Relaxed structures from a DFT study of Mo substituting for Rh at the Σ5 (310)[001] symmetric tilt grain boundary in CsCl-type RhAl

They can include metastable forms and reference structures, such as a clean host or a free molecule. Learned potentials proposed many of the starting structures, and made any amorphous part.

A slab (Al78MoRh77), relaxed in r2SCAN with the first 24 atoms held:
156
Lattice="8.9356 0 0 0 9.419 0 0 0 38.47" pbc="T T F"
Al 1.491 3.22 15.878
Al 4.47 3.22 15.878
Al 7.448 3.22 15.878
Rh 0.002 1.298 16.538
Rh 2.98 1.298 16.538
Rh 5.959 1.298 16.538
Al 1.491 6.065 16.52
Al 4.47 6.065 16.52
Al 7.448 6.065 16.52
Rh 0.002 4.334 17.822
Rh 2.98 4.334 17.822
Rh 5.959 4.334 17.822
Al 1.491 8.882 17.813
Al 4.47 8.882 17.813
Al 7.448 8.882 17.813
Rh 0.002 1.294 19.109
Rh 2.98 1.294 19.109
Rh 5.959 1.294 19.109
Al 1.491 6.041 19.126
Al 4.47 6.041 19.126
Al 7.448 6.041 19.126
Al 1.491 3.213 19.758
Al 4.47 3.213 19.758
Al 7.448 3.213 19.758
Al 1.494 3.163 6.464
Al 4.47 3.172 6.517
Al 7.446 3.163 6.463
Rh 0.001 1.384 7.344
Rh 2.972 1.367 7.349
Rh 5.967 1.368 7.348
Mo 0.002 4.636 8.059
Al 1.474 8.877 8.103
Al 4.47 8.884 8.11
Al 7.465 8.877 8.103
Rh 2.955 4.215 8.207
Rh 5.984 4.215 8.207
Al 1.471 2.39 9.106
Al 4.47 2.355 9.12
Al 7.468 2.39 9.106
Rh 0.002 7.029 9.087
Rh 2.974 7.098 9.123
Rh 5.964 7.098 9.122
Al 4.469 5.213 9.962
Rh 0.002 0.477 10.092
Rh 2.975 0.474 10.085
Rh 5.964 0.474 10.085
Al 1.548 5.209 10.071
Al 7.392 5.209 10.071
Al 1.493 7.98 10.939
Al 4.47 7.977 10.937
Al 7.446 7.98 10.938
Rh 0.002 3.323 10.972
Rh 2.993 3.292 11.014
Rh 5.947 3.292 11.014
Al 1.488 1.411 11.936
Al 4.469 1.393 11.943
Al 7.45 1.411 11.936
Rh 0.002 6.112 11.979
Rh 2.991 6.096 11.99
Rh 5.948 6.095 11.99
Al 1.491 4.199 12.872
Al 4.47 4.195 12.881
Al 7.448 4.199 12.872
Rh 0.001 8.922 12.86
Rh 2.98 8.917 12.862
Rh 5.959 8.917 12.862
Rh 0.001 2.346 13.804
Rh 2.979 2.339 13.819
Rh 5.959 2.339 13.819
Al 1.491 7.048 13.839
Al 7.448 7.048 13.838
Al 4.47 7.052 13.849
Al 1.49 0.436 14.75
Al 4.469 0.436 14.752
Al 7.449 0.436 14.75
Rh 0.002 5.09 14.778
Rh 2.98 5.089 14.785
Rh 5.959 5.089 14.785
Rh 0.002 7.951 15.736
Rh 2.979 7.952 15.74
Rh 5.961 7.952 15.74
Rh 0.001 7.934 19.903
Rh 2.98 7.935 19.903
Rh 5.958 7.935 19.903
Al 1.491 0.421 20.874
Al 4.469 0.422 20.874
Al 7.448 0.422 20.874
Rh 0.001 5.079 20.887
Rh 2.98 5.079 20.887
Rh 5.959 5.08 20.887
Rh 0.002 2.323 21.838
Rh 2.98 2.323 21.838
Rh 5.959 2.323 21.838
Al 1.491 7.028 21.795
Al 4.469 7.028 21.795
Al 7.448 7.028 21.795
Al 1.491 4.175 22.772
Al 4.47 4.175 22.772
Al 7.448 4.175 22.772
Rh 0.002 8.91 22.781
Rh 2.981 8.91 22.781
Rh 5.959 8.91 22.781
Al 1.491 1.391 23.69
Al 4.47 1.391 23.69
Al 7.448 1.391 23.69
Rh 0.002 6.086 23.698
Rh 2.981 6.086 23.698
Rh 5.959 6.086 23.698
Al 1.491 7.978 24.649
Al 4.47 7.978 24.649
Al 7.448 7.978 24.649
Rh 0.002 3.262 24.662
Rh 2.981 3.262 24.662
Rh 5.959 3.262 24.662
Rh 0.002 0.46 25.596
Rh 2.981 0.46 25.596
Rh 5.959 0.46 25.596
Al 1.491 5.153 25.598
Al 4.47 5.153 25.598
Al 7.448 5.153 25.598
Rh 0.002 7.05 26.519
Rh 2.98 7.05 26.519
Rh 5.959 7.05 26.519
Al 1.491 2.331 26.576
Al 4.47 2.331 26.576
Al 7.448 2.331 26.576
Rh 0.002 4.205 27.452
Rh 2.981 4.205 27.452
Rh 5.959 4.205 27.452
Al 1.491 8.97 27.481
Al 4.47 8.97 27.481
Al 7.448 8.97 27.481
Al 1.491 6.105 28.411
Al 4.47 6.105 28.411
Al 7.448 6.105 28.411
Rh 0.003 1.449 28.513
Rh 2.981 1.449 28.513
Rh 5.96 1.449 28.513
Rh 0.002 8.02 29.274
Rh 2.981 8.02 29.275
Rh 5.959 8.02 29.275
Al 1.491 3.329 29.484
Al 4.47 3.329 29.484
Al 7.448 3.329 29.484
Rh 0.002 5.223 30.193
Rh 2.98 5.223 30.193
Rh 5.959 5.223 30.193
Al 1.492 0.413 30.344
Al 4.47 0.413 30.344
Al 7.449 0.413 30.344
Al 1.491 6.962 31.217
Al 4.47 6.962 31.217
Al 7.448 6.962 31.217
Rh 0.002 8.768 31.982
Rh 2.981 8.768 31.982
Rh 5.959 8.768 31.982

A slab (Al78MoRh77), relaxed in r2SCAN with the first 24 atoms held:
156
Lattice="8.9356 0 0 0 9.419 0 0 0 38.47" pbc="T T F"
Al 1.491 3.22 15.878
Al 4.47 3.22 15.878
Al 7.448 3.22 15.878
Rh 0.002 1.298 16.538
Rh 2.98 1.298 16.538
Rh 5.959 1.298 16.538
Al 1.491 6.065 16.52
Al 4.47 6.065 16.52
Al 7.448 6.065 16.52
Rh 0.002 4.334 17.822
Rh 2.98 4.334 17.822
Rh 5.959 4.334 17.822
Al 1.491 8.882 17.813
Al 4.47 8.882 17.813
Al 7.448 8.882 17.813
Rh 0.002 1.294 19.109
Rh 2.98 1.294 19.109
Rh 5.959 1.294 19.109
Al 1.491 6.041 19.126
Al 4.47 6.041 19.126
Al 7.448 6.041 19.126
Al 1.491 3.213 19.758
Al 4.47 3.213 19.758
Al 7.448 3.213 19.758
Al 1.492 3.184 6.507
Al 4.47 3.184 6.507
Al 7.449 3.184 6.507
Rh 0.002 1.374 7.342
Rh 2.981 1.374 7.342
Rh 5.959 1.374 7.342
Al 1.491 8.889 8.114
Al 4.469 8.889 8.114
Al 7.448 8.889 8.114
Rh 0.003 4.236 8.2
Rh 2.981 4.236 8.2
Rh 5.96 4.236 8.2
Al 1.491 2.373 9.122
Al 4.47 2.373 9.122
Al 7.448 2.373 9.122
Rh 0.001 7.109 9.134
Rh 2.979 7.109 9.135
Rh 5.958 7.109 9.134
Al 1.491 5.227 9.983
Al 4.47 5.226 9.983
Al 7.448 5.227 9.983
Rh 0.002 0.483 10.089
Rh 2.98 0.483 10.09
Rh 5.959 0.483 10.09
Al 1.491 7.981 10.947
Al 4.469 7.981 10.947
Al 7.448 7.981 10.947
Rh 0.002 3.31 11.011
Rh 2.981 3.31 11.011
Rh 5.959 3.31 11.011
Al 1.491 1.412 11.94
Al 4.469 1.412 11.94
Al 7.448 1.412 11.94
Rh 0.002 6.095 11.978
Rh 2.98 6.095 11.978
Rh 5.959 6.095 11.978
Al 1.491 4.203 12.873
Al 4.47 4.203 12.873
Al 7.448 4.203 12.873
Rh 0.002 8.922 12.862
Rh 2.98 8.922 12.862
Rh 5.958 8.922 12.862
Rh 0.001 2.343 13.82
Rh 2.98 2.343 13.82
Rh 5.958 2.343 13.82
Al 1.491 7.047 13.834
Al 4.469 7.047 13.834
Al 7.448 7.047 13.834
Al 1.491 0.436 14.751
Al 4.469 0.436 14.751
Al 7.448 0.436 14.751
Rh 0.002 5.09 14.783
Rh 2.98 5.09 14.783
Rh 5.959 5.09 14.783
Rh 0.002 7.951 15.736
Rh 2.981 7.951 15.736
Rh 5.959 7.951 15.736
Rh 0.001 7.935 19.901
Rh 2.98 7.935 19.903
Rh 5.958 7.936 19.904
Al 1.491 0.421 20.875
Al 4.469 0.421 20.876
Al 7.448 0.422 20.875
Rh 0.002 5.079 20.884
Rh 2.98 5.08 20.886
Rh 5.959 5.08 20.887
Rh 0.001 2.323 21.838
Rh 2.98 2.322 21.836
Rh 5.958 2.322 21.836
Al 1.491 7.031 21.795
Al 4.469 7.03 21.797
Al 7.448 7.031 21.795
Al 1.491 4.176 22.769
Al 4.47 4.177 22.77
Al 7.448 4.176 22.77
Rh 0.002 8.908 22.781
Rh 2.98 8.91 22.783
Rh 5.96 8.91 22.783
Al 1.49 1.39 23.693
Al 4.469 1.388 23.694
Al 7.449 1.39 23.693
Rh 0.002 6.087 23.696
Rh 2.979 6.089 23.698
Rh 5.961 6.089 23.698
Rh 0.002 3.267 24.661
Rh 2.978 3.264 24.652
Rh 5.961 3.264 24.652
Al 1.486 7.978 24.659
Al 4.47 7.978 24.655
Al 7.454 7.978 24.659
Rh 0.002 0.461 25.596
Rh 2.976 0.456 25.599
Rh 5.963 0.456 25.599
Al 1.488 5.161 25.599
Al 4.47 5.161 25.589
Al 7.451 5.161 25.599
Al 4.47 2.334 26.547
Rh 2.977 7.049 26.52
Rh 0.002 7.052 26.548
Rh 5.961 7.05 26.521
Al 1.487 2.331 26.57
Al 7.453 2.332 26.57
Rh 2.983 4.207 27.434
Rh 5.956 4.207 27.434
Rh 0.002 4.208 27.451
Al 1.475 8.974 27.51
Al 4.47 8.951 27.488
Al 7.465 8.974 27.51
Al 1.489 6.092 28.443
Al 4.47 6.115 28.401
Al 7.45 6.092 28.443
Rh 2.999 1.449 28.481
Rh 5.941 1.449 28.481
Rh 0.002 1.481 28.523
Rh 2.971 8.002 29.278
Rh 5.969 8.002 29.278
Al 1.517 3.338 29.437
Al 7.423 3.338 29.437
Al 4.47 3.292 29.467
Mo 0.002 8.05 29.578
Rh 0.002 5.162 30.234
Rh 3.018 5.178 30.183
Rh 5.921 5.177 30.183
Al 4.47 0.368 30.337
Al 1.611 0.555 30.353
Al 7.329 0.555 30.353
Al 4.47 6.951 31.221
Al 1.616 6.767 31.375
Al 7.324 6.767 31.376
Rh 0.002 8.661 31.851
Rh 2.96 8.751 31.994
Rh 5.98 8.751 31.994

A slab (Al78MoRh77), relaxed in r2SCAN with the first 24 atoms held:
156
Lattice="8.9356 0 0 0 9.419 0 0 0 38.47" pbc="T T F"
Al 1.491 3.22 15.878
Al 4.47 3.22 15.878
Al 7.448 3.22 15.878
Rh 0.002 1.298 16.538
Rh 2.98 1.298 16.538
Rh 5.959 1.298 16.538
Al 1.491 6.065 16.52
Al 4.47 6.065 16.52
Al 7.448 6.065 16.52
Rh 0.002 4.334 17.822
Rh 2.98 4.334 17.822
Rh 5.959 4.334 17.822
Al 1.491 8.882 17.813
Al 4.47 8.882 17.813
Al 7.448 8.882 17.813
Rh 0.002 1.294 19.109
Rh 2.98 1.294 19.109
Rh 5.959 1.294 19.109
Al 1.491 6.041 19.126
Al 4.47 6.041 19.126
Al 7.448 6.041 19.126
Al 1.491 3.213 19.758
Al 4.47 3.213 19.758
Al 7.448 3.213 19.758
Al 1.492 3.185 6.507
Al 4.47 3.185 6.507
Al 7.449 3.185 6.507
Rh 0.002 1.375 7.342
Rh 2.98 1.375 7.342
Rh 5.959 1.375 7.342
Al 1.491 8.891 8.114
Al 4.469 8.891 8.114
Al 7.448 8.891 8.114
Rh 0.003 4.238 8.2
Rh 2.981 4.238 8.2
Rh 5.96 4.238 8.2
Al 1.491 2.374 9.122
Al 4.47 2.374 9.122
Al 7.448 2.374 9.122
Rh 0.001 7.111 9.134
Rh 2.979 7.111 9.134
Rh 5.958 7.111 9.134
Al 1.491 5.228 9.982
Al 4.47 5.228 9.982
Al 7.448 5.228 9.982
Rh 0.001 0.484 10.089
Rh 2.98 0.484 10.089
Rh 5.958 0.484 10.089
Al 1.491 7.982 10.946
Al 4.469 7.982 10.946
Al 7.448 7.982 10.946
Rh 0.002 3.311 11.01
Rh 2.981 3.311 11.01
Rh 5.959 3.311 11.01
Al 1.491 1.413 11.94
Al 4.469 1.413 11.94
Al 7.448 1.413 11.94
Rh 0.002 6.097 11.978
Rh 2.98 6.096 11.978
Rh 5.959 6.097 11.978
Al 1.491 4.204 12.873
Al 4.469 4.204 12.872
Al 7.448 4.204 12.872
Rh 0.001 8.923 12.862
Rh 2.98 8.923 12.862
Rh 5.958 8.923 12.862
Rh 0.001 2.344 13.82
Rh 2.98 2.344 13.82
Rh 5.958 2.344 13.82
Al 1.491 7.048 13.834
Al 4.469 7.048 13.834
Al 7.448 7.048 13.834
Al 1.491 0.436 14.751
Al 4.469 0.437 14.751
Al 7.448 0.437 14.751
Rh 0.001 5.091 14.783
Rh 2.98 5.09 14.783
Rh 5.959 5.091 14.782
Rh 0.002 7.951 15.736
Rh 2.981 7.951 15.736
Rh 5.959 7.951 15.736
Rh 0.001 7.935 19.901
Rh 2.98 7.935 19.903
Rh 5.958 7.935 19.904
Al 1.491 0.422 20.874
Al 4.469 0.422 20.874
Al 7.447 0.422 20.874
Rh 0.001 5.08 20.886
Rh 2.98 5.08 20.886
Rh 5.958 5.08 20.886
Rh 0.001 2.325 21.839
Rh 2.98 2.324 21.837
Rh 5.958 2.324 21.837
Al 1.49 7.029 21.795
Al 4.469 7.028 21.796
Al 7.448 7.029 21.795
Al 1.49 4.176 22.772
Al 4.469 4.176 22.772
Al 7.449 4.176 22.772
Rh 0.001 8.909 22.778
Rh 2.98 8.909 22.78
Rh 5.958 8.909 22.781
Al 1.49 1.392 23.69
Al 4.469 1.391 23.691
Al 7.448 1.391 23.69
Rh 0.002 6.087 23.697
Rh 2.979 6.086 23.698
Rh 5.959 6.086 23.698
Al 1.49 7.979 24.649
Al 7.448 7.979 24.649
Rh 0.002 3.267 24.667
Rh 2.979 3.265 24.66
Rh 5.959 3.265 24.66
Al 4.469 7.976 24.652
Rh 0.001 0.464 25.59
Rh 2.978 0.459 25.592
Rh 5.96 0.459 25.592
Al 1.486 5.154 25.605
Al 4.469 5.157 25.597
Al 7.452 5.154 25.605
Rh 2.976 7.048 26.522
Rh 5.962 7.048 26.522
Rh 0.001 7.055 26.511
Al 1.49 2.335 26.575
Al 4.469 2.332 26.568
Al 7.449 2.335 26.574
Rh 5.95 4.208 27.45
Rh 0.001 4.209 27.47
Rh 2.988 4.207 27.45
Al 1.484 8.965 27.484
Al 4.469 8.962 27.471
Al 7.454 8.964 27.484
Al 1.474 6.097 28.429
Al 4.469 6.106 28.418
Al 7.464 6.097 28.428
Rh 0.001 1.431 28.5
Rh 2.985 1.442 28.494
Rh 5.953 1.442 28.494
Rh 0.001 7.994 29.28
Rh 2.986 8.024 29.276
Rh 5.952 8.024 29.276
Al 1.512 3.301 29.456
Al 7.426 3.3 29.455
Al 4.469 3.354 29.48
Rh 2.961 5.233 30.199
Rh 5.977 5.233 30.198
Al 1.477 0.424 30.345
Al 4.469 0.433 30.316
Al 7.461 0.423 30.344
Mo 0 5.138 30.446
Al 4.469 6.968 31.211
Al 1.533 7.023 31.262
Al 7.405 7.024 31.261
Rh 0.002 8.801 31.992
Rh 3.008 8.824 31.981
Rh 5.93 8.824 31.981

A slab (Al78MoRh77, net moment 1.4 μB), relaxed in r2SCAN with the first 24 atoms held:
156
Lattice="8.9356 0 0 0 9.419 0 0 0 38.47" pbc="T T F"
Al 1.491 3.22 15.878
Al 4.47 3.22 15.878
Al 7.448 3.22 15.878
Rh 0.002 1.298 16.538
Rh 2.98 1.298 16.538
Rh 5.959 1.298 16.538
Al 1.491 6.065 16.52
Al 4.47 6.065 16.52
Al 7.448 6.065 16.52
Rh 0.002 4.334 17.822
Rh 2.98 4.334 17.822
Rh 5.959 4.334 17.822
Al 1.491 8.882 17.813
Al 4.47 8.882 17.813
Al 7.448 8.882 17.813
Rh 0.002 1.294 19.109
Rh 2.98 1.294 19.109
Rh 5.959 1.294 19.109
Al 1.491 6.041 19.126
Al 4.47 6.041 19.126
Al 7.448 6.041 19.126
Al 1.491 3.213 19.758
Al 4.47 3.213 19.758
Al 7.448 3.213 19.758
Al 1.492 3.184 6.508
Al 4.47 3.184 6.508
Al 7.449 3.184 6.508
Rh 0.002 1.374 7.343
Rh 2.981 1.374 7.343
Rh 5.959 1.374 7.343
Al 1.491 8.889 8.114
Al 4.469 8.889 8.114
Al 7.448 8.889 8.114
Rh 0.003 4.237 8.2
Rh 2.981 4.237 8.2
Rh 5.96 4.237 8.2
Al 1.491 2.373 9.123
Al 4.47 2.373 9.123
Al 7.448 2.373 9.123
Rh 0.001 7.11 9.135
Rh 2.979 7.109 9.135
Rh 5.958 7.109 9.134
Al 1.491 5.227 9.983
Al 4.47 5.227 9.983
Al 7.448 5.227 9.983
Rh 0.002 0.483 10.09
Rh 2.98 0.483 10.09
Rh 5.959 0.483 10.09
Al 1.491 7.981 10.947
Al 4.469 7.981 10.947
Al 7.448 7.981 10.947
Rh 0.002 3.31 11.011
Rh 2.981 3.31 11.011
Rh 5.959 3.31 11.011
Al 1.491 1.412 11.94
Al 4.469 1.412 11.94
Al 7.448 1.412 11.94
Rh 0.002 6.096 11.978
Rh 2.98 6.096 11.978
Rh 5.959 6.096 11.978
Al 1.491 4.203 12.873
Al 4.47 4.203 12.873
Al 7.448 4.203 12.873
Rh 0.002 8.922 12.862
Rh 2.98 8.922 12.862
Rh 5.958 8.922 12.862
Rh 0.001 2.344 13.82
Rh 2.98 2.344 13.82
Rh 5.958 2.344 13.82
Al 1.491 7.048 13.834
Al 4.469 7.048 13.834
Al 7.448 7.048 13.834
Al 1.491 0.436 14.751
Al 4.469 0.436 14.751
Al 7.448 0.436 14.751
Rh 0.002 5.09 14.783
Rh 2.98 5.09 14.783
Rh 5.959 5.09 14.783
Rh 0.002 7.951 15.736
Rh 2.981 7.951 15.736
Rh 5.959 7.951 15.736
Rh 0.001 7.935 19.901
Rh 2.98 7.934 19.903
Rh 5.958 7.935 19.903
Al 1.491 0.421 20.874
Al 4.469 0.421 20.874
Al 7.448 0.421 20.874
Rh 0.001 5.08 20.886
Rh 2.98 5.079 20.886
Rh 5.959 5.079 20.886
Rh 0.001 2.324 21.839
Rh 2.98 2.323 21.837
Rh 5.958 2.323 21.837
Al 1.491 7.029 21.795
Al 4.469 7.028 21.796
Al 7.448 7.029 21.795
Al 1.49 4.176 22.772
Al 4.47 4.176 22.771
Al 7.449 4.176 22.772
Rh 0.002 8.908 22.778
Rh 2.98 8.909 22.78
Rh 5.959 8.909 22.78
Al 1.49 1.391 23.69
Al 4.47 1.39 23.69
Al 7.449 1.391 23.69
Rh 0.002 6.085 23.698
Rh 2.98 6.085 23.698
Rh 5.96 6.085 23.698
Al 1.49 7.978 24.65
Al 7.45 7.978 24.65
Rh 0.002 3.266 24.668
Rh 2.98 3.264 24.659
Rh 5.96 3.264 24.659
Al 4.47 7.976 24.65
Rh 0.002 0.463 25.59
Rh 2.978 0.458 25.59
Rh 5.961 0.458 25.59
Al 1.486 5.152 25.605
Al 4.47 5.157 25.595
Al 7.453 5.152 25.605
Rh 2.977 7.047 26.521
Rh 5.962 7.047 26.52
Rh 0.002 7.053 26.515
Al 1.489 2.335 26.574
Al 4.47 2.33 26.566
Al 7.451 2.335 26.574
Rh 2.989 4.206 27.448
Rh 5.951 4.206 27.447
Rh 0.002 4.214 27.477
Al 1.483 8.964 27.484
Al 4.47 8.961 27.467
Al 7.457 8.963 27.484
Al 1.485 6.097 28.43
Al 4.47 6.105 28.417
Al 7.454 6.097 28.43
Rh 0.002 1.432 28.504
Rh 2.986 1.439 28.489
Rh 5.954 1.439 28.488
Rh 0.002 7.988 29.282
Rh 2.988 8.027 29.275
Rh 5.952 8.026 29.274
Al 1.527 3.297 29.451
Al 4.47 3.345 29.481
Al 7.412 3.296 29.45
Rh 2.973 5.231 30.202
Rh 5.966 5.231 30.202
Al 1.478 0.422 30.346
Al 4.47 0.438 30.315
Al 7.462 0.421 30.345
Mo 0.001 5.135 30.448
Al 4.469 6.975 31.218
Al 1.556 7.03 31.255
Al 7.384 7.031 31.254
Rh 0.003 8.784 31.989
Rh 3.011 8.835 31.984
Rh 5.929 8.834 31.984
